Relaxed structures: Fm-3m HfN(100) on I4/mmm K2UO4(001)

2 cells of HfN(100) on 1 of K2UO4(001), with [010] along [010]; the film is strained by −4.5% and −4.5% in the plane and +1.5% along its normal. The learned potential PET-MAD placed the film on the substrate, for up to three pairs of terminations. DFT then relaxed up to 6 Å on each side of the interface, with the rest of the substrate held and the rest of the film rigid, and the same atoms of each slab alone.

The interface (12 Hf, 6 K, 12 N, 12 O and 3 U atoms), relaxed in r2SCAN+rVV10:
45
Lattice="4.3129 0 0 0 4.3129 0 0 0 44.8" pbc="T T F"
O 4.308 0.007 6.719
K 2.154 2.157 6.668
O 2.152 0.001 8.623
U 4.309 0.004 8.636
O 4.304 2.16 8.629
O 4.309 0.005 10.566
K 2.156 2.163 10.632
K 0 0 13.184
O 2.156 2.156 13.243
O 2.156 0 15.179
O 0 2.156 15.179
U 2.156 2.156 15.179
O 2.156 2.156 17.115
K 0 0 17.174
K 2.159 2.162 19.714
O 0.003 0.006 19.834
U 0.003 0.007 21.79
O 2.159 0.007 21.867
O 0.003 2.163 21.867
K 2.159 2.163 23.535
O 0.003 0.007 24.089
Hf 0.002 0.006 26.038
N 2.159 0.006 26.54
N 0.002 2.163 26.54
Hf 2.159 2.163 26.719
N 0.002 0.006 28.765
N 2.158 2.163 28.75
Hf 2.158 0.006 28.948
Hf 0.002 2.162 28.948
Hf 0.002 0.005 31.125
Hf 2.158 2.162 31.082
N 2.158 0.005 31.313
N 0.002 2.161 31.313
N 0.001 0.004 33.507
Hf 2.158 0.004 33.507
Hf 0.001 2.16 33.507
N 2.158 2.16 33.507
Hf 0.002 0.003 35.798
N 2.159 0.003 35.798
N 0.003 2.16 35.798
Hf 2.158 2.16 35.798
Hf 2.161 0.005 37.984
Hf 0.004 2.161 37.984
N 0.004 0.005 38.238
N 2.161 2.161 38.238

The slab of I4/mmm K2UO4(001) alone (6 K, 12 O and 3 U atoms), relaxed in r2SCAN+rVV10:
21
Lattice="4.3129 0 0 0 4.3129 0 0 0 30.24" pbc="T T F"
K 2.154 2.157 6.613
O 4.308 0.007 6.664
O 2.152 0.001 8.568
U 4.309 0.004 8.581
O 4.304 2.16 8.574
O 4.309 0.005 10.51
K 2.156 2.163 10.577
K 0 0 13.129
O 2.156 2.156 13.188
O 2.156 0 15.124
O 0 2.156 15.124
U 2.156 2.156 15.124
K 0 0 17.119
O 2.156 2.156 17.06
K 2.159 2.153 19.699
O 0.003 4.31 19.757
O 0.003 2.153 21.697
U 0.003 4.309 21.69
O 2.159 4.31 21.698
K 2.159 2.152 23.643
O 0.003 4.31 23.609

The strained slab of Fm-3m HfN(100) alone (12 Hf and 12 N atoms), relaxed in r2SCAN+rVV10:
24
Lattice="4.3129 0 0 0 4.3129 0 0 0 25.6" pbc="T T F"
N 2.159 0.016 6.832
N 0.002 2.172 6.832
Hf 0.002 0.016 7.023
Hf 2.159 2.172 7.023
Hf 2.159 0.015 9.215
Hf 0.002 2.171 9.215
N 0.002 0.015 9.345
N 2.159 2.171 9.345
N 2.158 0.014 11.563
N 0.002 2.171 11.563
Hf 0.002 0.014 11.662
Hf 2.158 2.171 11.662
N 0.002 0.014 13.943
Hf 2.159 0.014 13.943
Hf 0.002 2.17 13.943
N 2.159 2.17 13.943
Hf 0.003 0.013 16.234
N 2.16 0.013 16.234
N 0.004 2.17 16.234
Hf 2.159 2.17 16.234
Hf 2.162 0.015 18.42
Hf 0.006 2.171 18.42
N 0.006 0.015 18.674
N 2.162 2.171 18.674
